Relaxed point defects in GeBeN2 (Pna21)

Each is one defect in a periodic cell, named by the atoms that it adds and removes. Nearby atoms may have rearranged, and its site needn't be the most stable one. Unless it was free, the lattice is the bulk crystal's, which may come from another functional.

C in place of one N atom (Be32CGe32N63, charge +1), loosely relaxed in r2SCAN:
128
Lattice="0 5.9063 -9.6753 0 -5.9063 -9.6753 -10.2882 5.9063 0" pbc="T T T"
N -2.211 2.262 -17.599
N -9.921 6.554 -17.598
N -4.669 3.749 -17.484
N -7.242 5.122 -17.485
Be -0.41 -0.748 -16.935
Ge -3.042 0.723 -16.933
Ge -5.606 2.225 -16.933
Be -8.125 3.701 -16.935
N -0.379 -0.68 -15.176
N -8.09 3.639 -15.178
N -2.941 3.634 -15.174
N -5.517 5.227 -15.178
N -3.048 0.788 -15.062
N -5.612 2.163 -15.06
N -8.189 6.704 -15.064
N -0.481 2.142 -15.036
Ge -2.111 -0.737 -14.515
Be -4.736 0.745 -14.513
Be -7.305 2.223 -14.516
Be -2.168 2.21 -14.506
Ge -9.823 3.695 -14.518
Ge -4.678 3.691 -14.516
Ge -7.252 5.175 -14.521
Be -9.885 6.641 -14.505
N -4.775 0.681 -12.756
N -7.343 2.272 -12.761
N -2.207 2.272 -12.752
N -9.918 6.586 -12.754
N -4.777 6.59 -12.76
N -7.348 8.182 -12.76
N -2.11 -0.795 -12.641
N -9.821 3.746 -12.647
N -4.68 3.748 -12.642
N -7.25 5.119 -12.647
N -2.113 5.115 -12.635
N -9.825 9.653 -12.649
Ge -0.473 -3.691 -12.116
Be -2.983 -2.216 -12.101
Be -5.554 -0.737 -12.097
Be -0.409 -0.738 -12.109
Ge -8.186 0.743 -12.095
Ge -3.04 0.735 -12.098
Ge -5.611 2.219 -12.1
Ge -0.47 2.219 -12.102
Be -8.122 3.694 -12.112
Be -2.988 3.691 -12.095
Be -5.558 5.169 -12.103
Ge -8.186 6.645 -12.101
N -0.375 -0.67 -10.358
N -8.075 3.632 -10.365
N -0.48 -3.763 -10.25
N -2.944 -2.275 -10.34
N -5.518 -0.68 -10.34
N -2.95 3.631 -10.337
N -5.522 5.227 -10.34
N -0.379 5.222 -10.343
N -8.092 9.541 -10.34
N -8.187 0.796 -10.22
N -3.042 0.79 -10.22
N -5.615 2.16 -10.22
N -0.472 2.163 -10.226
N -8.187 6.703 -10.222
N -3.049 6.696 -10.223
N -5.615 8.068 -10.224
Be -2.161 -3.697 -9.688
Ge -4.678 -2.217 -9.687
Ge -7.252 -0.735 -9.686
Ge -2.102 -0.74 -9.694
Be -9.887 0.733 -9.686
Be -4.733 0.734 -9.684
Be -7.312 2.215 -9.689
Be -2.163 2.213 -9.681
Ge -9.822 3.674 -9.731
Ge -4.681 3.692 -9.687
Ge -7.257 5.174 -9.697
Ge -2.112 5.169 -9.684
Be -4.739 6.648 -9.68
Be -9.884 6.65 -9.68
Be -7.305 8.125 -9.681
Ge -9.826 9.597 -9.684
N -4.768 0.675 -7.923
N -7.367 2.29 -7.92
N -2.203 2.274 -7.921
N -9.917 6.629 -7.915
N -4.779 6.589 -7.921
N -7.338 8.19 -7.922
N -2.085 -0.811 -7.81
N -4.689 3.748 -7.808
C -9.914 3.774 -7.827
N -7.259 5.128 -7.813
N -2.111 5.106 -7.807
N -9.817 9.664 -7.809
Be -2.973 -2.226 -7.254
Be -5.551 -0.74 -7.258
Ge -8.193 0.726 -7.259
Ge -3.025 0.741 -7.256
Ge -5.595 2.215 -7.257
Ge -0.469 2.248 -7.254
Be -2.981 3.692 -7.258
Ge -8.183 6.669 -7.259
Ge -0.474 -3.737 -7.238
Be -0.377 -0.642 -7.189
Be -7.949 3.723 -7.184
Be -5.529 5.173 -7.249
N -0.379 -0.654 -5.469
N -8.093 3.647 -5.498
N -2.954 3.636 -5.504
N -5.526 5.226 -5.503
N -3.045 0.795 -5.389
N -5.621 2.164 -5.39
N -0.473 2.17 -5.383
N -8.188 6.71 -5.388
Ge -2.119 -0.733 -4.828
Be -4.74 0.735 -4.839
Be -7.313 2.203 -4.833
Be -2.167 2.217 -4.842
Ge -9.848 3.687 -4.844
Ge -4.684 3.692 -4.839
Ge -7.255 5.196 -4.827
Be -9.881 6.657 -4.826
N -2.209 2.272 -3.09
N -9.915 6.587 -3.082
N -4.682 3.749 -2.969
N -7.254 5.117 -2.963
Be -0.414 -0.737 -2.424
Ge -3.044 0.739 -2.421
Ge -5.612 2.22 -2.422
Be -8.131 3.694 -2.422

C in place of one N atom (Be32CGe32N63, atomic moments summing to 0.7 μB), loosely relaxed in r2SCAN:
128
Lattice="0 5.9063 -9.6753 0 -5.9063 -9.6753 -10.2882 5.9063 0" pbc="T T T"
N -2.219 2.258 -17.594
N -9.923 6.558 -17.596
N -4.672 3.75 -17.479
N -7.247 5.12 -17.479
Be -0.414 -0.746 -16.936
Ge -3.044 0.726 -16.935
Ge -5.605 2.222 -16.935
Be -8.127 3.697 -16.935
N -0.376 -0.683 -15.175
N -8.088 3.637 -15.176
N -2.942 3.633 -15.172
N -5.516 5.226 -15.176
N -3.045 0.789 -15.059
N -5.61 2.161 -15.06
N -8.187 6.703 -15.062
N -0.479 2.142 -15.038
Ge -2.11 -0.738 -14.518
Be -4.731 0.739 -14.513
Be -7.303 2.218 -14.517
Be -2.162 2.208 -14.508
Ge -9.823 3.691 -14.52
Ge -4.679 3.689 -14.517
Ge -7.25 5.175 -14.521
Be -9.883 6.644 -14.509
N -4.773 0.679 -12.753
N -7.342 2.27 -12.76
N -9.915 6.584 -12.753
N -4.775 6.587 -12.758
N -7.346 8.177 -12.753
N -2.205 2.269 -12.749
N -2.108 -0.796 -12.644
N -9.821 3.743 -12.649
N -4.678 3.746 -12.642
N -7.249 5.115 -12.647
N -2.109 5.111 -12.637
N -9.821 9.649 -12.646
Ge -0.471 -3.694 -12.112
Be -2.985 -2.217 -12.099
Be -5.556 -0.739 -12.093
Be -0.413 -0.741 -12.103
Ge -8.186 0.74 -12.093
Ge -3.039 0.732 -12.094
Ge -5.61 2.218 -12.097
Ge -0.467 2.216 -12.1
Be -8.125 3.691 -12.108
Be -2.987 3.688 -12.094
Be -5.559 5.167 -12.1
Ge -8.183 6.64 -12.095
N -0.374 -0.677 -10.357
N -8.076 3.63 -10.363
N -0.48 -3.766 -10.252
N -2.943 -2.275 -10.338
N -5.517 -0.681 -10.335
N -2.947 3.63 -10.335
N -5.519 5.224 -10.339
N -0.377 5.218 -10.341
N -8.089 9.541 -10.336
N -8.186 0.795 -10.219
N -3.04 0.788 -10.219
N -5.613 2.157 -10.221
N -0.47 2.159 -10.224
N -8.184 6.698 -10.219
N -3.046 6.694 -10.224
N -5.611 8.067 -10.221
Be -2.16 -3.7 -9.684
Ge -4.676 -2.217 -9.679
Ge -7.251 -0.734 -9.679
Ge -2.098 -0.739 -9.683
Be -9.886 0.733 -9.683
Be -4.732 0.736 -9.679
Be -7.31 2.22 -9.685
Be -2.161 2.211 -9.679
Ge -9.824 3.671 -9.723
Ge -4.681 3.688 -9.681
Ge -7.254 5.166 -9.685
Ge -2.11 5.168 -9.68
Be -9.879 6.642 -9.679
Be -4.735 6.643 -9.678
Be -7.303 8.122 -9.678
Ge -9.824 9.592 -9.681
N -4.772 0.68 -7.918
N -7.365 2.291 -7.917
N -2.201 2.27 -7.918
N -9.912 6.614 -7.914
N -4.776 6.587 -7.918
N -7.339 8.187 -7.919
N -2.082 -0.802 -7.802
C -9.845 3.738 -7.818
N -4.682 3.746 -7.804
N -7.232 5.133 -7.803
N -2.11 5.105 -7.804
N -9.819 9.658 -7.806
Be -2.977 -2.222 -7.258
Be -5.556 -0.738 -7.259
Ge -8.192 0.736 -7.262
Ge -3.034 0.733 -7.262
Ge -5.612 2.218 -7.261
Ge -0.468 2.236 -7.257
Be -2.988 3.69 -7.26
Be -5.547 5.175 -7.256
Ge -8.178 6.657 -7.259
Ge -0.488 -3.728 -7.248
Be -0.393 -0.656 -7.199
Be -8.035 3.747 -7.197
N -0.375 -0.667 -5.472
N -8.08 3.642 -5.481
N -2.948 3.632 -5.502
N -5.518 5.227 -5.496
N -3.042 0.79 -5.389
N -5.615 2.161 -5.386
N -0.47 2.163 -5.384
N -8.184 6.704 -5.384
Ge -2.113 -0.735 -4.833
Be -4.735 0.738 -4.841
Be -7.305 2.211 -4.834
Be -2.165 2.213 -4.843
Ge -9.83 3.681 -4.849
Ge -4.68 3.689 -4.841
Ge -7.248 5.185 -4.826
Be -9.874 6.649 -4.831
N -2.207 2.27 -3.089
N -9.914 6.584 -3.084
N -4.68 3.745 -2.966
N -7.249 5.118 -2.957
Be -0.412 -0.743 -2.425
Ge -3.042 0.735 -2.422
Ge -5.612 2.217 -2.42
Be -8.131 3.692 -2.421

C in place of one N atom (Be80CGe80N159, charge -1), loosely relaxed in r2SCAN:
320
Lattice="-5.1441 0 -14.5129 5.1441 11.8126 -9.6753 5.1441 -11.8126 -9.6753" pbc="T T T"
Be 4.732 -0.74 -31.451
N 4.771 -0.682 -29.686
N 4.664 2.144 -29.554
Be 2.984 -3.691 -29.03
Ge 3.038 -0.732 -29.031
Be 5.549 0.747 -29.027
Be 2.995 2.212 -29.027
Ge 3.038 5.174 -29.028
N 2.944 -3.631 -27.269
N 5.515 0.68 -27.26
N 2.941 2.275 -27.259
N 5.61 -2.158 -27.156
N 3.039 -0.79 -27.155
N 3.035 5.111 -27.149
Ge 2.106 -5.171 -26.61
Ge 4.678 -3.687 -26.614
Be 2.16 -2.212 -26.612
Be 4.732 -0.737 -26.609
Ge 2.108 0.737 -26.611
Ge 4.681 2.224 -26.619
Be 2.159 3.692 -26.606
Ge 2.106 6.638 -26.609
N 2.208 -8.181 -24.88
N 2.199 -2.272 -24.851
N 4.772 -0.683 -24.848
N 2.199 3.634 -24.844
N 2.11 -5.117 -24.737
N 4.679 -3.749 -24.74
N 2.104 0.791 -24.734
N 7.248 0.79 -24.732
N 4.675 2.16 -24.736
N 2.104 6.698 -24.734
Be 0.4 -11.07 -24.186
Ge 3.034 -6.658 -24.194
Be 0.405 -5.176 -24.199
Be 2.982 -3.697 -24.191
Ge 0.464 -2.219 -24.194
Ge 5.609 -2.222 -24.194
Ge 3.037 -0.738 -24.192
Be 0.411 0.739 -24.191
Be 5.553 0.739 -24.191
Be 2.983 2.213 -24.19
Ge 0.465 3.687 -24.191
Ge 5.608 3.685 -24.188
Ge 3.037 5.171 -24.19
Be 0.41 6.643 -24.19
Ge 0.466 9.594 -24.193
Ge 0.469 -8.128 -24.147
N 0.356 -11.161 -22.43
N 0.365 -5.199 -22.438
N 2.938 -3.641 -22.431
N 0.369 0.683 -22.43
N 5.512 0.678 -22.429
N 2.94 2.27 -22.427
N 0.368 6.584 -22.43
N 2.941 8.178 -22.432
C 0.489 -8.042 -22.28
N 3.076 -6.686 -22.319
N 0.464 -2.151 -22.32
N 5.608 -2.165 -22.319
N 3.036 -0.796 -22.319
N 8.18 -0.797 -22.318
N 0.463 3.746 -22.315
N 5.605 3.745 -22.313
N 3.035 5.113 -22.315
N 0.466 9.645 -22.321
Ge -0.454 -9.567 -21.784
Be 2.172 -8.122 -21.761
Be -0.415 -6.637 -21.76
Ge 2.098 -5.189 -21.781
Ge -0.468 -3.681 -21.777
Ge 4.673 -3.695 -21.779
Be 2.158 -2.221 -21.776
Be 7.303 -2.219 -21.774
Be -0.411 -0.739 -21.774
Be 4.731 -0.743 -21.774
Ge 2.105 0.731 -21.775
Ge 7.249 0.734 -21.773
Ge -0.468 2.217 -21.772
Ge 4.677 2.216 -21.773
Be 2.158 3.691 -21.771
Be -0.413 5.167 -21.771
Be 4.731 5.168 -21.771
Ge 2.104 6.643 -21.775
Ge -0.467 8.124 -21.775
Be 2.16 9.603 -21.775
N 2.226 -8.182 -19.981
N -0.377 -6.567 -19.983
N 4.778 -6.588 -20.009
N 2.198 -2.278 -20.013
N 7.343 -2.279 -20.014
N -0.37 -0.683 -20.013
N 4.771 -0.688 -20.014
N 2.201 3.633 -20.01
N 7.347 3.637 -20.01
N -0.371 5.225 -20.011
N 4.773 5.225 -20.011
N 2.2 9.544 -20.013
N 2.106 -5.119 -19.902
N 4.676 -3.753 -19.903
N -0.469 -3.744 -19.9
N 2.107 0.788 -19.9
N 7.245 0.787 -19.9
N -0.464 2.158 -19.898
N 4.678 2.159 -19.898
N 2.106 6.701 -19.9
N -0.465 8.066 -19.899
Ge 0.464 -8.129 -19.388
Be 5.555 -5.171 -19.354
Be -2.161 -3.693 -19.355
Be 2.98 -3.7 -19.357
Ge 0.464 -2.221 -19.354
Ge 5.608 -2.224 -19.358
Ge -2.105 -0.738 -19.357
Ge 3.037 -0.742 -19.358
Ge 8.179 -0.737 -19.355
Be 0.412 0.735 -19.355
Be 5.554 0.734 -19.355
Be -2.16 2.212 -19.353
Be 2.984 2.211 -19.355
Ge 0.466 3.688 -19.354
Ge 5.617 3.688 -19.355
Ge -2.107 5.171 -19.355
Ge 3.039 5.172 -19.357
Be 0.412 6.646 -19.355
Be 2.982 8.125 -19.357
Ge 0.465 9.598 -19.357
Be 2.986 -9.596 -19.346
Ge 3.042 -6.643 -19.349
Be 0.41 -5.168 -19.348
Be 8.136 2.211 -19.349
N 2.943 -9.543 -17.583
N 0.372 -5.226 -17.586
N 5.513 -5.228 -17.592
N -2.201 -3.639 -17.591
N 2.942 -3.638 -17.593
N 8.086 -3.639 -17.595
N 0.372 0.677 -17.595
N 5.508 0.674 -17.594
N -2.197 2.264 -17.599
N 2.943 2.269 -17.594
N 8.071 2.257 -17.592
N 0.373 6.589 -17.594
N 5.509 6.592 -17.595
N 2.94 8.181 -17.596
N 0.467 -8.065 -17.491
N 3.04 -6.698 -17.471
N 0.466 -2.164 -17.479
N 5.608 -2.164 -17.484
N -2.104 -0.797 -17.482
N 3.037 -0.798 -17.483
N 8.176 -0.802 -17.482
N 0.468 3.744 -17.481
N 5.607 3.746 -17.482
N -2.102 5.117 -17.483
N 3.039 5.112 -17.483
Ge 2.104 -11.079 -16.934
Be 2.154 -8.121 -16.935
Be -0.41 -6.651 -16.937
Be 4.73 -6.646 -16.929
Ge 2.105 -5.173 -16.931
Ge 7.247 -5.172 -16.936
Ge -0.467 -3.692 -16.936
Ge 4.677 -3.69 -16.938
Be -2.983 -2.217 -16.936
Be 2.16 -2.218 -16.936
Be 7.304 -2.216 -16.938
Be -0.412 -0.742 -16.936
Be 4.732 -0.74 -16.939
Ge -3.04 0.734 -16.934
Ge 2.107 0.731 -16.94
Ge 7.25 0.733 -16.94
Ge -0.465 2.216 -16.937
Ge 4.68 2.216 -16.941
Be -2.981 3.691 -16.936
Be 2.163 3.69 -16.937
Be 7.314 3.687 -16.94
Be -0.41 5.167 -16.935
Be 4.734 5.167 -16.938
Ge 2.108 6.64 -16.94
Ge 4.673 8.127 -16.941
Be 2.159 9.599 -16.937
N 2.198 -8.18 -15.169
N -0.373 -6.59 -15.169
N 4.771 -6.588 -15.171
N -2.943 -2.273 -15.176
N 2.201 -2.272 -15.175
N 7.346 -2.272 -15.175
N -0.372 -0.681 -15.176
N 4.774 -0.682 -15.177
N 2.206 3.634 -15.176
N 7.35 3.636 -15.171
N -0.368 5.224 -15.177
N 4.778 5.223 -15.176
N 2.2 9.539 -15.175
N 4.677 -9.655 -15.057
N 2.104 -5.113 -15.057
N 7.25 -5.112 -15.061
N -0.467 -3.745 -15.06
N 4.677 -3.745 -15.062
N -3.038 0.793 -15.063
N 2.11 0.792 -15.066
N 7.247 0.791 -15.061
N -0.458 2.158 -15.066
N 4.681 2.16 -15.064
N 2.11 6.697 -15.065
N 4.678 8.066 -15.065
Be 2.981 -9.601 -14.511
Ge 5.61 -8.126 -14.515
Ge 3.035 -6.643 -14.514
Be 0.41 -5.168 -14.514
Be 5.555 -5.167 -14.516
Be -2.162 -3.691 -14.517
Be 2.982 -3.693 -14.515
Ge 0.466 -2.216 -14.519
Ge 5.612 -2.218 -14.521
Ge -2.11 -0.731 -14.515
Ge 3.04 -0.736 -14.521
Be 0.415 0.738 -14.519
Be 5.56 0.738 -14.518
Be -2.163 2.224 -14.521
Be 2.988 2.213 -14.519
Ge 0.468 3.688 -14.521
Ge 5.617 3.686 -14.522
Ge 3.043 5.17 -14.521
Be 0.412 6.641 -14.52
Be 5.558 6.645 -14.518
Be 2.986 8.12 -14.519
Ge 3.037 11.075 -14.517
N 2.94 -9.543 -12.755
N 0.368 -5.223 -12.753
N 5.518 -5.219 -12.761
N 2.941 -3.632 -12.756
N 0.379 0.677 -12.759
N 5.516 0.683 -12.755
N -2.176 2.263 -12.762
N 2.946 2.271 -12.757
N 0.378 6.589 -12.76
N 5.516 6.584 -12.755
N 2.945 8.175 -12.758
N 5.61 -8.069 -12.647
N 3.033 -6.699 -12.642
N 0.464 -2.159 -12.645
N 5.611 -2.156 -12.646
N -2.108 -0.788 -12.642
N 3.042 -0.793 -12.646
N 0.475 3.743 -12.645
N 5.611 3.746 -12.644
N 3.041 5.112 -12.646
N 5.611 9.648 -12.645
Ge 4.679 -9.595 -12.093
Be 2.161 -8.122 -12.094
Be 4.733 -6.645 -12.097
Ge 2.106 -5.172 -12.095
Ge -0.469 -3.686 -12.1
Ge 4.678 -3.687 -12.102
Be 2.159 -2.212 -12.1
Be -0.416 -0.735 -12.1
Be 4.734 -0.737 -12.1
Ge -3.053 0.748 -12.111
Ge 2.11 0.734 -12.102
Ge -0.46 2.212 -12.1
Ge 4.68 2.219 -12.099
Be 2.161 3.691 -12.098
Be -0.407 5.17 -12.1
Be 4.733 5.165 -12.098
Ge 2.108 6.64 -12.101
Ge 4.679 8.122 -12.101
Be 4.732 11.071 -12.099
N 4.774 -6.582 -10.366
N 2.198 -2.266 -10.34
N -0.374 -0.676 -10.338
N 4.773 -0.679 -10.339
N 2.202 3.633 -10.336
N 4.773 5.223 -10.336
N 4.768 11.123 -10.341
N 4.674 -9.661 -10.24
N 2.105 -5.113 -10.223
N -0.467 -3.742 -10.226
N 4.675 -3.741 -10.23
N -3.041 0.8 -10.229
N 2.106 0.795 -10.225
N -0.46 2.158 -10.223
N 4.677 2.161 -10.223
N 2.106 6.696 -10.225
N 4.677 8.063 -10.226
Ge 3.056 -6.641 -9.679
Be 0.413 -5.165 -9.681
Be 2.981 -3.69 -9.682
Ge 0.463 -2.214 -9.684
Ge -2.112 -0.726 -9.686
Ge 3.038 -0.734 -9.682
Be 0.411 0.741 -9.677
Be 2.983 2.215 -9.678
Ge 0.465 3.687 -9.679
Ge 3.038 5.169 -9.68
Be 2.983 8.117 -9.68
N 2.938 -3.627 -7.92
N 0.371 0.682 -7.916
N 2.941 2.271 -7.917
N 3.017 -6.687 -7.807
N 0.463 -2.158 -7.808
N -2.106 -0.793 -7.807
N 3.038 -0.792 -7.807
N 0.465 3.745 -7.802
N 3.036 5.112 -7.804
Ge 2.101 -5.167 -7.264
Be 2.159 -2.214 -7.263
Be -0.414 -0.738 -7.261
Ge 2.105 0.734 -7.261
Ge -0.469 2.217 -7.257
Be 2.158 3.691 -7.257
N 2.2 -2.273 -5.502
N -0.372 -0.684 -5.499
N 2.201 3.633 -5.499
N 2.102 -5.111 -5.385
N 2.106 0.79 -5.385
Ge 0.466 -2.22 -4.844
Be 0.411 0.736 -4.838
N 0.371 0.675 -3.084
